Relaxed structures: I4/mmm In(101) on Fd-3m LaPt2(100)

10 cells of In(101) on 3 of LaPt2(100), with [1-3-1] along [011]; the film is strained by −0.4% and −3.9% in the plane and +3.6% along its normal. The learned potential PET-MAD placed the film on the substrate, for up to three pairs of terminations. DFT then relaxed up to 6 Å on each side of the interface, with the rest of the substrate held and the rest of the film rigid, and the same atoms of each slab alone.

The interface (In50La18Pt36), relaxed in r2SCAN+rVV10:
104
Lattice="5.516 0 0 0 16.5479 0 0 0 38.4" pbc="T T F"
Pt 1.718 2.745 7.162
Pt 1.718 8.261 7.162
Pt 1.718 13.777 7.162
La 2.91 0.008 7.471
La 2.91 5.524 7.471
La 2.91 11.04 7.471
Pt 5.426 1.399 8.679
Pt 5.442 4.11 8.688
Pt 5.426 6.915 8.679
Pt 5.442 9.626 8.688
Pt 5.426 12.431 8.679
Pt 5.442 15.142 8.688
La 2.848 2.764 9.65
La 2.848 8.28 9.65
La 2.848 13.796 9.65
Pt 1.368 0.004 10.575
Pt 1.368 5.521 10.575
Pt 4.111 5.514 10.602
Pt 1.368 11.037 10.575
Pt 4.111 11.03 10.602
Pt 4.111 16.546 10.602
La 0.047 2.755 11.567
La 0.047 8.271 11.567
La 0.047 13.787 11.567
Pt 2.758 1.379 12.551
Pt 2.758 4.137 12.551
Pt 2.758 6.895 12.551
Pt 2.758 9.653 12.551
Pt 2.758 12.411 12.551
Pt 2.758 15.169 12.551
La 0.007 0.013 13.546
La 0.006 5.527 13.557
La 0.017 11.018 13.551
Pt 1.337 13.82 14.436
Pt 1.338 2.721 14.479
Pt 4.086 2.758 14.511
Pt 1.394 8.272 14.479
Pt 4.144 8.284 14.49
Pt 4.083 13.779 14.482
La 2.786 5.426 15.44
La 2.799 11.088 15.428
La 2.795 0.047 15.505
Pt 5.499 4.149 16.381
Pt 0 6.924 16.437
Pt 0.014 9.657 16.447
Pt 0.003 12.426 16.358
Pt 5.38 15.185 16.362
Pt 5.367 1.428 16.489
La 2.764 8.291 17.365
La 2.547 13.84 17.496
La 2.497 2.677 17.742
Pt 1.348 16.493 18.171
Pt 1.646 5.522 18.267
Pt 1.679 11.016 18.31
In 4.409 5.431 18.535
In 4.468 11.27 18.551
In 5.253 14.609 19.342
In 0.015 8.368 19.363
In 5.184 1.594 19.474
In 2.93 16.133 20.208
In 2.557 6.842 20.499
In 2.822 9.828 20.522
In 0.771 4.168 20.574
In 1.16 12.435 20.688
In 2.971 2.426 21.614
In 5.039 7.705 22.488
In 5.42 14.659 22.625
In 5.136 10.889 22.814
In 0.011 1.303 23.029
In 4.795 4.45 23.117
In 2.803 12.95 23.102
In 2.664 16.198 23.141
In 2.107 5.898 23.178
In 2.335 9.355 23.31
In 1.619 1.153 25.794
In 4.377 2.808 25.794
In 1.619 4.463 25.794
In 4.377 6.118 25.794
In 1.619 7.773 25.794
In 4.377 9.427 25.794
In 1.619 11.082 25.794
In 4.377 12.737 25.794
In 1.619 14.392 25.794
In 4.377 16.047 25.794
In 3.468 1.127 28.545
In 0.71 2.781 28.545
In 3.468 4.436 28.545
In 0.71 6.091 28.545
In 3.468 7.746 28.545
In 0.71 9.4 28.545
In 3.468 11.055 28.545
In 0.71 12.71 28.545
In 3.468 14.365 28.545
In 0.71 16.02 28.545
In 5.327 1.118 31.313
In 2.57 2.773 31.313
In 5.327 4.428 31.313
In 2.57 6.082 31.313
In 5.327 7.737 31.313
In 2.57 9.392 31.313
In 5.327 11.047 31.313
In 2.57 12.701 31.313
In 5.327 14.356 31.313
In 2.57 16.011 31.313

The strained slab of I4/mmm In(101) alone (In50), relaxed in r2SCAN+rVV10:
50
Lattice="5.516 0 0 0 16.5479 0 0 0 25.6" pbc="T T F"
In 3.375 1.244 7.237
In 0.618 2.901 7.24
In 0.617 6.211 7.242
In 3.373 7.866 7.231
In 0.611 9.521 7.242
In 3.366 11.176 7.234
In 0.607 12.829 7.244
In 3.368 14.482 7.241
In 0.614 16.138 7.233
In 3.376 4.553 7.253
In 5.234 1.25 10.008
In 2.479 2.899 10.014
In 5.241 4.559 10.014
In 2.481 6.217 10.012
In 5.236 7.871 10.012
In 2.48 9.522 10.006
In 5.236 11.181 10.011
In 2.478 12.829 10.012
In 5.234 14.492 10.01
In 2.475 16.139 10.009
In 1.579 1.227 12.791
In 4.338 2.882 12.791
In 1.579 4.537 12.791
In 4.338 6.191 12.791
In 1.579 7.846 12.791
In 4.338 9.501 12.791
In 1.579 11.156 12.791
In 4.338 12.811 12.791
In 1.579 14.465 12.791
In 4.338 16.12 12.791
In 3.429 1.2 15.543
In 0.671 2.855 15.543
In 3.429 4.51 15.543
In 0.671 6.165 15.543
In 3.429 7.819 15.543
In 0.671 9.474 15.543
In 3.429 11.129 15.543
In 0.671 12.784 15.543
In 3.429 14.439 15.543
In 0.671 16.093 15.543
In 5.288 1.192 18.31
In 2.531 2.846 18.31
In 5.288 4.501 18.31
In 2.531 6.156 18.31
In 5.288 7.811 18.31
In 2.531 9.466 18.31
In 5.288 11.12 18.31
In 2.531 12.775 18.31
In 5.288 14.43 18.31
In 2.531 16.085 18.31

The interface (In50La18Pt36), relaxed in r2SCAN+rVV10:
104
Lattice="5.516 0 0 0 16.5479 0 0 0 38.4" pbc="T T F"
La 5.508 0.01 7.265
La 5.508 5.526 7.265
La 5.508 11.042 7.265
Pt 1.435 2.755 8.214
Pt 4.078 2.763 8.21
Pt 1.435 8.27 8.214
Pt 4.078 8.279 8.21
Pt 1.435 13.786 8.214
Pt 4.078 13.795 8.21
La 2.753 0.004 9.162
La 2.753 5.52 9.162
La 2.753 11.036 9.162
Pt 5.51 1.363 10.081
Pt 0 4.152 10.084
Pt 5.51 6.879 10.081
Pt 0 9.668 10.084
Pt 5.51 12.395 10.081
Pt 0 15.184 10.084
La 2.759 2.763 11.099
La 2.759 8.279 11.099
La 2.759 13.795 11.099
Pt 1.385 0.001 12.057
Pt 4.141 0 12.064
Pt 1.385 5.517 12.057
Pt 4.141 5.516 12.064
Pt 1.385 11.033 12.057
Pt 4.141 11.032 12.064
La 5.51 2.767 13.07
La 5.51 8.263 13.068
La 0.014 13.788 13.073
Pt 2.751 1.372 13.999
Pt 2.744 4.147 13.98
Pt 2.744 6.882 13.98
Pt 2.75 9.657 13.998
Pt 2.784 12.402 14.005
Pt 2.784 15.174 14.005
La 5.437 5.514 15.049
La 0.042 11.034 15.022
La 0.044 16.541 15.022
Pt 1.352 2.809 15.873
Pt 4.11 2.771 15.883
Pt 1.349 8.217 15.872
Pt 4.108 8.255 15.882
Pt 1.43 13.785 15.921
Pt 4.198 13.784 15.91
La 2.827 11.047 17.102
La 2.83 16.509 17.103
La 2.631 5.509 17.15
Pt 0.052 1.375 17.745
Pt 0.048 9.642 17.749
Pt 5.406 4.097 17.878
Pt 5.403 6.923 17.874
Pt 0.062 12.408 17.872
Pt 0.064 15.156 17.874
In 3.98 2.291 19.706
In 3.995 8.735 19.734
In 1.518 13.781 19.742
In 1.259 0.459 20.009
In 4.28 5.511 20.03
In 1.259 10.56 20.008
In 1.468 3.819 20.058
In 1.471 7.21 20.051
In 4.052 12.125 20.114
In 4.054 15.437 20.118
In 4.122 2.194 22.748
In 4.117 8.803 22.775
In 1.353 13.77 22.774
In 1.347 0.537 22.952
In 1.347 3.824 22.997
In 4.117 5.489 22.954
In 1.343 7.152 22.995
In 1.345 10.457 22.95
In 4.123 12.12 23.033
In 4.123 15.424 23.038
In 3.176 0.495 25.683
In 0.418 2.15 25.683
In 3.176 3.804 25.683
In 0.418 5.459 25.683
In 3.176 7.114 25.683
In 0.418 8.769 25.683
In 3.176 10.424 25.683
In 0.418 12.078 25.683
In 3.176 13.733 25.683
In 0.418 15.388 25.683
In 5.025 0.468 28.435
In 2.267 2.123 28.435
In 5.025 3.778 28.435
In 2.267 5.432 28.435
In 5.025 7.087 28.435
In 2.267 8.742 28.435
In 5.025 10.397 28.435
In 2.267 12.052 28.435
In 5.025 13.706 28.435
In 2.267 15.361 28.435
In 1.369 0.459 31.203
In 4.127 2.114 31.203
In 1.369 3.769 31.203
In 4.127 5.424 31.203
In 1.369 7.079 31.203
In 4.127 8.733 31.203
In 1.369 10.388 31.203
In 4.127 12.043 31.203
In 1.369 13.698 31.203
In 4.127 15.352 31.203

The interface (In50La18Pt36), relaxed in r2SCAN+rVV10:
104
Lattice="5.516 0 0 0 16.5479 0 0 0 38.4" pbc="T T F"
Pt 1.449 2.758 7.322
Pt 4.07 2.756 7.32
Pt 1.449 8.274 7.322
Pt 4.07 8.272 7.32
Pt 1.449 13.79 7.322
Pt 4.07 13.788 7.32
La 2.767 0.006 7.612
La 2.767 5.522 7.612
La 2.767 11.038 7.612
Pt 0.001 1.368 9.141
Pt 0.003 4.144 9.147
Pt 0.001 6.884 9.141
Pt 0.003 9.66 9.147
Pt 0.001 12.4 9.141
Pt 0.003 15.176 9.147
La 2.758 2.76 9.971
La 2.758 8.276 9.971
La 2.758 13.792 9.971
Pt 1.393 0.001 11.027
Pt 1.393 5.517 11.027
Pt 4.134 5.514 11.034
Pt 1.393 11.033 11.027
Pt 4.134 11.03 11.034
Pt 4.134 16.546 11.034
La 0 2.758 11.988
La 0 8.274 11.988
La 0 13.79 11.988
Pt 2.76 12.395 12.943
Pt 2.758 15.186 12.944
Pt 2.756 1.365 12.989
Pt 2.761 4.128 12.971
Pt 2.762 6.905 12.969
Pt 2.755 9.668 12.99
La 5.515 0.06 13.963
La 0.002 5.516 13.991
La 5.515 10.973 13.962
Pt 1.324 13.791 14.797
Pt 4.107 13.791 14.838
Pt 1.359 2.742 14.902
Pt 4.119 2.721 14.932
Pt 1.36 8.29 14.903
Pt 4.119 8.312 14.932
La 2.761 5.519 15.787
La 2.773 11.395 16.018
La 2.772 16.189 16.019
Pt 5.475 12.452 16.769
Pt 5.475 15.132 16.769
Pt 0.014 1.337 16.91
Pt 5.509 4.115 16.896
Pt 5.509 6.92 16.898
Pt 0.015 9.699 16.908
La 2.746 2.63 17.677
La 2.747 8.408 17.679
In 1.391 5.519 18.918
In 4.129 5.516 18.997
In 1 11.352 18.989
In 1.001 16.231 18.99
La 4.148 13.792 19.065
In 0.007 2.711 19.555
In 0.007 8.327 19.555
In 3.66 0.416 20.008
In 3.659 10.627 20.013
In 1.323 13.786 21.027
In 2.609 3.111 21.132
In 2.61 7.933 21.135
In 0.154 5.523 21.794
In 5.362 11.557 22.373
In 5.38 16.04 22.359
In 5.366 2.563 22.847
In 2.965 5.52 22.838
In 5.364 8.483 22.844
In 3.474 13.81 22.909
In 2.577 0.62 22.98
In 2.562 10.433 22.978
In 4.82 0.566 25.57
In 2.062 2.221 25.57
In 4.82 3.876 25.57
In 2.062 5.531 25.57
In 4.82 7.185 25.57
In 2.062 8.84 25.57
In 4.82 10.495 25.57
In 2.062 12.15 25.57
In 4.82 13.805 25.57
In 2.062 15.459 25.57
In 1.154 0.539 28.322
In 3.912 2.194 28.322
In 1.154 3.849 28.322
In 3.912 5.504 28.322
In 1.154 7.159 28.322
In 3.912 8.813 28.322
In 1.154 10.468 28.322
In 3.912 12.123 28.322
In 1.154 13.778 28.322
In 3.912 15.433 28.322
In 3.013 0.531 31.089
In 0.255 2.186 31.089
In 3.013 3.84 31.089
In 0.255 5.495 31.089
In 3.013 7.15 31.089
In 0.255 8.805 31.089
In 3.013 10.46 31.089
In 0.255 12.114 31.089
In 3.013 13.769 31.089
In 0.255 15.424 31.089
